Relaxed structures: F-43m BP(111)A on P63/mmc Al5C3N(0001)

4 cells of BP(111)A on 4 of Al5C3N(0001), with [10-1] along [11-20]; the film is strained by +3.8% and +3.8% in the plane and −0.8% along its normal. The learned potential PET-MAD placed the film on the substrate, for up to three pairs of terminations. DFT then relaxed up to 6 Å on each side of the interface, with the rest of the substrate held and the rest of the film rigid, and the same atoms of each slab alone.

The interface (40 Al, 36 B, 24 C, 8 N and 36 P atoms), relaxed in r2SCAN+rVV10:
144
Lattice="6.6445 0 0 -3.3223 5.7543 0 0 0 56" pbc="T T F"
N -1.659 2.874 6.677
N 1.663 2.874 6.677
N -3.32 5.751 6.677
N 0.002 5.751 6.677
Al 1.663 0.956 6.816
Al 4.985 0.956 6.816
Al 0.001 3.833 6.816
Al 3.324 3.833 6.816
Al 1.662 2.873 8.707
Al 4.985 2.873 8.707
Al 0.001 5.75 8.707
Al 3.324 5.75 8.707
C 1.663 0.955 9.027
C 4.985 0.955 9.027
C 0.002 3.832 9.027
C 3.324 3.832 9.027
Al 1.661 0.959 10.939
Al 4.984 0.959 10.939
Al 0 3.836 10.939
Al 3.322 3.836 10.939
C 0 0 11.929
C 3.322 0 11.929
C -1.661 2.877 11.929
C 1.661 2.877 11.929
Al 0 1.918 12.921
Al 3.322 1.918 12.921
Al -1.661 4.795 12.921
Al 1.661 4.795 12.921
C 0 1.918 14.836
C 3.322 1.918 14.836
C -1.661 4.795 14.836
C 1.661 4.795 14.836
Al 0 0 15.128
Al 3.322 0 15.128
Al -1.661 2.877 15.128
Al 1.661 2.877 15.128
N 0 0 17.119
N 3.322 0 17.119
Al 0 1.918 17.119
Al 3.322 1.918 17.119
N -1.661 2.877 17.119
N 1.661 2.877 17.119
Al -1.661 4.795 17.119
Al 1.661 4.795 17.119
Al 0 0 19.109
Al 3.322 0 19.109
Al -1.661 2.877 19.109
Al 1.661 2.877 19.109
C 0 1.918 19.401
C 3.322 1.918 19.401
C -1.661 4.795 19.401
C 1.661 4.795 19.401
Al -0.031 1.937 21.322
Al 3.353 1.934 21.323
Al -1.659 4.762 21.323
Al 1.661 4.796 21.297
C 1.661 2.917 22.287
C 0.03 5.738 22.286
C 3.288 5.736 22.287
C -1.662 2.879 22.41
Al 1.658 0.962 23.116
Al 4.978 0.894 23.349
Al 0.055 3.875 23.349
Al 3.266 3.87 23.347
C 1.65 0.967 24.932
C 4.976 0.937 25.303
C 0.016 3.856 25.304
C 3.3 3.85 25.302
Al -1.662 2.879 25.382
Al 0.108 0.071 25.505
Al 3.192 0.077 25.516
Al 1.656 2.749 25.506
B 4.991 0.888 27.109
B 0.07 3.873 27.11
B 3.273 3.87 27.092
P 0.007 0.006 27.816
P 3.324 0.005 27.814
P -1.656 2.881 27.829
P 1.665 2.878 27.816
B 3.325 0.004 29.77
B 6.642 0 29.771
B -1.661 2.882 29.793
B 1.663 2.885 29.772
P 0.006 1.919 30.404
P 3.318 1.92 30.404
P -1.661 4.806 30.404
P 1.659 4.801 30.411
B 0.001 1.922 32.372
B 3.323 1.922 32.372
B -1.66 4.799 32.372
B 1.662 4.799 32.372
P 1.663 0.963 33.002
P 4.985 0.963 33.002
P 0.002 3.84 33.002
P 3.324 3.84 33.002
B 1.662 0.963 34.964
B 4.984 0.963 34.964
B 0.001 3.84 34.964
B 3.323 3.84 34.964
P 0.002 0.004 35.595
P 3.324 0.004 35.595
P -1.66 2.881 35.595
P 1.663 2.881 35.595
B 0.001 0.004 37.557
B 3.323 0.004 37.557
B -1.66 2.881 37.557
B 1.662 2.881 37.557
P 0.002 1.922 38.188
P 3.324 1.922 38.188
P -1.66 4.799 38.188
P 1.663 4.799 38.188
B 0.001 1.922 40.15
B 3.323 1.922 40.15
B -1.66 4.799 40.15
B 1.662 4.799 40.15
P 1.663 0.963 40.78
P 4.985 0.963 40.78
P 0.002 3.84 40.78
P 3.324 3.84 40.78
B 1.662 0.963 42.743
B 4.984 0.963 42.743
B 0.001 3.84 42.743
B 3.323 3.84 42.743
P 0.002 0.004 43.373
P 3.324 0.004 43.373
P -1.66 2.881 43.373
P 1.663 2.881 43.373
B 0.014 0.016 45.328
B 3.296 0.021 45.331
B 1.662 2.859 45.328
B -1.654 2.88 45.373
P 1.653 4.796 45.806
P 0.01 1.918 46.016
P 3.318 1.926 46.019
P -1.669 4.806 46.021
B 1.659 4.814 47.631
B 0.09 1.879 48.036
B 3.243 1.877 48.041
B -1.659 4.895 48.039
P 4.99 0.887 48.596
P 0.077 3.885 48.592
P 3.244 3.889 48.582
P 1.666 0.964 48.773
B 1.665 4.806 49.368

The strained slab of F-43m BP(111)A alone (36 B and 36 P atoms), relaxed in r2SCAN+rVV10:
72
Lattice="6.6445 0 0 -3.3223 5.7543 0 0 0 35.84" pbc="T T F"
P 0.057 0.035 7.149
P 3.275 0.035 7.149
B 4.988 0.872 7.056
B 0.085 3.888 7.056
B 3.249 3.886 7.056
P 1.666 2.822 7.15
P -1.655 2.882 7.28
B 0.017 0.009 9.204
B 3.319 0.009 9.204
B 1.668 2.869 9.204
B -1.654 2.881 9.29
P 1.668 4.798 9.847
P 0.016 1.916 9.857
P 3.32 1.916 9.857
P -1.654 4.809 9.857
B 0.007 1.921 11.825
B 3.329 1.921 11.825
B -1.654 4.798 11.825
B 1.668 4.798 11.825
P 1.669 0.961 12.455
P 4.991 0.961 12.455
P 0.007 3.838 12.455
P 3.33 3.838 12.455
B 1.668 0.962 14.417
B 4.99 0.962 14.417
B 0.007 3.839 14.417
B 3.329 3.839 14.417
P 0.008 0.002 15.048
P 3.33 0.002 15.048
P -1.654 2.879 15.048
P 1.669 2.879 15.048
B 0.007 0.003 17.01
B 3.329 0.003 17.01
B -1.654 2.88 17.01
B 1.668 2.88 17.01
P 0.007 1.92 17.64
P 3.33 1.92 17.64
P -1.654 4.798 17.64
P 1.669 4.798 17.64
B 0.007 1.921 19.603
B 3.329 1.921 19.603
B -1.654 4.798 19.603
B 1.668 4.798 19.603
P 1.669 0.961 20.233
P 4.991 0.961 20.233
P 0.007 3.838 20.233
P 3.33 3.838 20.233
B 1.668 0.962 22.196
B 4.99 0.962 22.196
B 0.007 3.839 22.196
B 3.329 3.839 22.196
P 0.008 0.002 22.826
P 3.33 0.002 22.826
P -1.654 2.879 22.826
P 1.669 2.879 22.826
B 0.019 0.015 24.78
B 3.302 0.019 24.783
B -1.648 2.878 24.826
B 1.668 2.858 24.78
P 1.659 4.795 25.259
P 0.016 1.917 25.469
P 3.324 1.925 25.472
P -1.663 4.805 25.473
B 1.665 4.812 27.083
B 0.096 1.877 27.489
B 3.249 1.876 27.493
B -1.653 4.893 27.492
P 4.996 0.886 28.048
P 0.083 3.883 28.045
P 3.25 3.887 28.035
P 1.672 0.962 28.225
B 1.671 4.804 28.821

The interface (40 Al, 36 B, 24 C, 8 N and 36 P atoms), relaxed in r2SCAN+rVV10:
144
Lattice="6.6445 0 0 -3.3223 5.7543 0 0 0 56" pbc="T T F"
Al 1.66 2.876 6.642
Al 4.983 2.876 6.642
Al -0.001 5.753 6.642
Al 3.322 5.753 6.642
C 0 1.917 6.885
C 3.322 1.917 6.885
C -1.662 4.794 6.885
C 1.661 4.794 6.885
Al 0.003 1.916 8.827
Al 3.326 1.916 8.827
Al -1.658 4.793 8.827
Al 1.665 4.793 8.827
C -1.66 2.875 9.834
C 1.662 2.875 9.834
C -3.322 5.753 9.834
C 0.001 5.753 9.834
Al 1.661 0.958 10.818
Al 4.984 0.958 10.818
Al 0 3.835 10.818
Al 3.323 3.835 10.818
C 1.661 0.959 12.732
C 4.983 0.959 12.732
C 0 3.836 12.732
C 3.322 3.836 12.732
Al 0 0 13.024
Al 3.322 0 13.024
Al -1.661 2.877 13.024
Al 1.661 2.877 13.024
N 0 0 15.014
N 3.322 0 15.014
Al 1.661 0.959 15.014
Al 4.983 0.959 15.014
N -1.661 2.877 15.014
N 1.661 2.877 15.014
Al 0 3.836 15.014
Al 3.322 3.836 15.014
Al 0 0 17.005
Al 3.322 0 17.005
Al -1.661 2.877 17.005
Al 1.661 2.877 17.005
C 1.661 0.959 17.297
C 4.983 0.959 17.297
C 0 3.836 17.297
C 3.322 3.836 17.297
Al 1.661 0.959 19.212
Al 4.983 0.959 19.212
Al 0 3.836 19.212
Al 3.322 3.836 19.212
C 0 0 20.204
C 3.322 0 20.204
C -1.661 2.877 20.204
C 1.661 2.877 20.204
Al 0.005 1.916 21.199
Al 3.324 1.923 21.171
Al -1.664 4.792 21.17
Al 1.67 4.791 21.17
C 3.326 1.935 23.087
C -1.673 4.786 23.087
C 1.676 4.788 23.085
C 0.005 1.917 23.161
Al 3.325 0 23.334
Al 1.693 2.896 23.384
Al 4.96 2.893 23.379
Al 3.323 5.72 23.384
N 3.32 0.004 25.196
Al 0.005 1.918 25.247
Al 3.324 1.829 25.379
Al -1.581 4.841 25.378
Al 1.578 4.846 25.397
N 0.003 0.001 25.523
N -1.656 2.877 25.523
N 1.663 2.878 25.523
B 1.721 2.901 27.219
B 4.946 2.903 27.209
B 3.335 5.697 27.219
P 3.329 1.897 27.818
P -1.635 4.806 27.818
P 1.653 4.804 27.813
P 0.008 1.918 27.875
B 0.005 1.92 29.83
B 3.328 1.915 29.787
B -1.653 4.798 29.787
B 1.659 4.801 29.784
P 1.672 0.957 30.428
P 4.981 0.958 30.428
P 0.004 3.845 30.428
P 3.324 3.84 30.419
B 1.664 0.96 32.393
B 4.987 0.96 32.393
B 0.003 3.837 32.393
B 3.326 3.837 32.393
P 0.004 0.001 33.023
P 3.326 0.001 33.023
P -1.657 2.878 33.023
P 1.665 2.878 33.023
B 0.003 0.001 34.985
B 3.326 0.001 34.985
B -1.658 2.878 34.985
B 1.664 2.878 34.985
P 0.004 1.919 35.616
P 3.326 1.919 35.616
P -1.657 4.796 35.616
P 1.665 4.796 35.616
B 0.003 1.919 37.578
B 3.326 1.919 37.578
B -1.658 4.796 37.578
B 1.665 4.796 37.578
P 1.665 0.96 38.209
P 4.987 0.96 38.209
P 0.004 3.837 38.209
P 3.326 3.837 38.209
B 1.664 0.96 40.171
B 4.987 0.96 40.171
B 0.003 3.837 40.171
B 3.326 3.837 40.171
P 0.004 0.001 40.801
P 3.326 0.001 40.801
P -1.657 2.878 40.801
P 1.665 2.878 40.801
B 0.003 0.001 42.764
B 3.326 0.001 42.764
B -1.658 2.878 42.764
B 1.664 2.878 42.764
P 0.004 1.919 43.394
P 3.326 1.919 43.394
P -1.657 4.796 43.394
P 1.665 4.796 43.394
B 3.325 1.897 45.349
B -1.645 4.809 45.349
B 0.009 1.918 45.394
B 1.638 4.813 45.352
P 3.316 3.835 45.827
P 1.673 0.956 46.037
P 4.981 0.964 46.04
P -0.006 3.845 46.042
B 3.322 3.852 47.652
B 1.754 0.917 48.057
B 4.907 0.915 48.062
B 0.005 3.933 48.06
P 1.741 2.923 48.613
P 4.908 2.927 48.603
P 3.332 5.68 48.617
P 3.33 0.002 48.794
B 3.328 3.844 49.389

The interface (40 Al, 36 B, 24 C, 8 N and 36 P atoms), relaxed in r2SCAN+rVV10:
144
Lattice="6.6445 0 0 -3.3223 5.7543 0 0 0 57.6" pbc="T T F"
N -1.659 2.874 7.158
N 1.663 2.874 7.158
N -3.32 5.751 7.158
N 0.002 5.751 7.158
Al 1.663 0.956 7.297
Al 4.985 0.956 7.297
Al 0.001 3.833 7.297
Al 3.324 3.833 7.297
Al 1.662 2.873 9.188
Al 4.985 2.873 9.188
Al 0.001 5.75 9.188
Al 3.324 5.75 9.188
C 1.663 0.955 9.508
C 4.985 0.955 9.508
C 0.002 3.832 9.508
C 3.324 3.832 9.508
Al 1.661 0.959 11.42
Al 4.984 0.959 11.42
Al 0 3.836 11.42
Al 3.322 3.836 11.42
C 0 0 12.41
C 3.322 0 12.41
C -1.661 2.877 12.41
C 1.661 2.877 12.41
Al 0 1.918 13.401
Al 3.322 1.918 13.401
Al -1.661 4.795 13.401
Al 1.661 4.795 13.401
C 0 1.918 15.317
C 3.322 1.918 15.317
C -1.661 4.795 15.317
C 1.661 4.795 15.317
Al 0 0 15.609
Al 3.322 0 15.609
Al -1.661 2.877 15.609
Al 1.661 2.877 15.609
N 0 0 17.599
N 3.322 0 17.599
Al 0 1.918 17.599
Al 3.322 1.918 17.599
N -1.661 2.877 17.599
N 1.661 2.877 17.599
Al -1.661 4.795 17.599
Al 1.661 4.795 17.599
Al 0 0 19.59
Al 3.322 0 19.59
Al -1.661 2.877 19.59
Al 1.661 2.877 19.59
C 0 1.918 19.882
C 3.322 1.918 19.882
C -1.661 4.795 19.882
C 1.661 4.795 19.882
Al 0.028 1.901 21.792
Al 3.347 1.902 21.791
Al -1.635 4.782 21.791
Al 1.688 4.779 21.82
C 1.697 2.839 22.804
C -1.626 2.856 22.763
C -3.272 5.741 22.804
C 0.019 5.743 22.802
Al 1.703 0.934 23.75
Al 5.024 0.982 23.802
Al -0.001 3.788 23.802
Al 3.411 3.784 23.804
C 1.721 0.923 25.709
C 5.051 0.957 25.709
C 0.035 3.777 25.709
C 3.433 3.771 25.717
Al 1.731 2.982 26.009
Al 0.198 5.639 26.034
Al 3.265 5.64 26.009
Al -1.578 2.828 26.398
P 1.75 0.906 27.455
B -1.508 2.787 28.649
B 1.817 2.64 28.82
B -3.041 5.734 28.82
B 0.055 5.72 28.841
P 5.148 0.919 29.289
P 0.115 3.71 29.289
P 3.525 3.717 29.287
P 1.837 0.855 29.757
B 5.151 0.847 31.326
B 0.18 3.744 31.326
B 3.474 3.747 31.323
B 1.83 0.859 31.604
P 0.146 1.831 32.037
P 3.513 1.833 32.037
P -1.494 4.669 32.037
P 1.828 4.697 31.99
B 0.167 1.82 33.997
B 3.49 1.82 33.997
B -1.494 4.697 33.997
B 1.828 4.697 33.997
P -1.494 2.778 34.627
P 1.828 2.778 34.627
P -3.155 5.655 34.627
P 0.167 5.655 34.627
B -1.494 2.779 36.589
B 1.828 2.779 36.589
B -3.155 5.656 36.589
B 0.167 5.656 36.589
P 1.828 0.86 37.22
P 5.151 0.86 37.22
P 0.167 3.737 37.22
P 3.49 3.737 37.22
B 1.828 0.861 39.182
B 5.151 0.861 39.182
B 0.167 3.738 39.182
B 3.49 3.738 39.182
P 0.167 1.819 39.812
P 3.49 1.819 39.812
P -1.494 4.696 39.812
P 1.829 4.696 39.812
B 0.167 1.82 41.775
B 3.49 1.82 41.775
B -1.494 4.697 41.775
B 1.828 4.697 41.775
P -1.494 2.778 42.405
P 1.828 2.778 42.405
P -3.155 5.655 42.405
P 0.167 5.655 42.405
B -1.494 2.779 44.368
B 1.828 2.779 44.368
B -3.155 5.656 44.368
B 0.167 5.656 44.368
P 1.828 0.86 44.998
P 5.151 0.86 44.998
P 0.167 3.737 44.998
P 3.49 3.737 44.998
B 1.836 0.868 46.971
B 5.143 0.868 46.97
B 0.167 3.741 46.951
B 3.488 3.732 46.971
P 0.167 1.812 47.594
P 3.49 1.822 47.579
P -1.505 4.706 47.593
P 1.837 4.706 47.593
B 3.487 1.827 49.503
B 0.164 2.288 49.468
B -1.095 4.472 49.469
B 1.422 4.471 49.468
P -1.519 2.772 50.276
P 1.849 2.772 50.273
P 0.165 5.691 50.276

The strained slab of F-43m BP(111)A alone (36 B and 36 P atoms), relaxed in r2SCAN+rVV10:
72
Lattice="6.6445 0 0 -3.3223 5.7543 0 0 0 36" pbc="T T F"
P 2.423 0.5 6.532
B 2.423 2.188 7.956
B -2.361 5.409 7.956
B 0.562 5.41 7.955
B -0.9 2.418 8.242
P 5.745 0.497 8.419
P 0.764 3.378 8.419
P 4.081 3.378 8.419
P 2.422 0.5 8.931
B 5.744 0.5 10.504
B 0.759 3.377 10.504
B 4.083 3.376 10.504
B 2.421 0.5 10.781
P 2.421 4.336 11.142
P 0.745 1.468 11.208
P 4.097 1.467 11.208
P -0.902 4.318 11.208
B 0.758 1.458 13.166
B 4.081 1.458 13.166
B -0.903 4.335 13.166
B 2.419 4.335 13.166
P -0.903 2.416 13.796
P 2.42 2.416 13.796
P -2.564 5.293 13.796
P 0.758 5.293 13.796
B -0.903 2.417 15.759
B 2.419 2.417 15.759
B -2.564 5.294 15.759
B 0.758 5.294 15.759
P 2.419 0.498 16.389
P 5.742 0.498 16.389
P 0.758 3.375 16.389
P 4.081 3.375 16.389
B 2.419 0.499 18.352
B 5.742 0.499 18.352
B 0.758 3.376 18.352
B 4.081 3.376 18.352
P 0.758 1.457 18.982
P 4.081 1.457 18.982
P -0.903 4.334 18.982
P 2.419 4.334 18.982
B 0.758 1.458 20.944
B 4.081 1.458 20.944
B -0.903 4.335 20.944
B 2.419 4.335 20.944
P -0.903 2.416 21.575
P 2.42 2.416 21.575
P -2.564 5.293 21.575
P 0.758 5.293 21.575
B -0.903 2.417 23.537
B 2.419 2.417 23.537
B -2.564 5.294 23.537
B 0.758 5.294 23.537
P 2.419 0.498 24.167
P 5.742 0.498 24.167
P 0.758 3.375 24.167
P 4.081 3.375 24.167
B 2.427 0.506 26.14
B 5.734 0.506 26.139
B 0.758 3.379 26.12
B 4.08 3.37 26.14
P 4.081 1.46 26.748
P 0.758 1.45 26.764
P -0.914 4.344 26.763
P 2.428 4.344 26.763
B 0.755 1.926 28.638
B -0.504 4.11 28.638
B 2.013 4.109 28.638
B 4.078 1.465 28.672
P -0.928 2.41 29.445
P 2.44 2.41 29.443
P 0.756 5.329 29.445
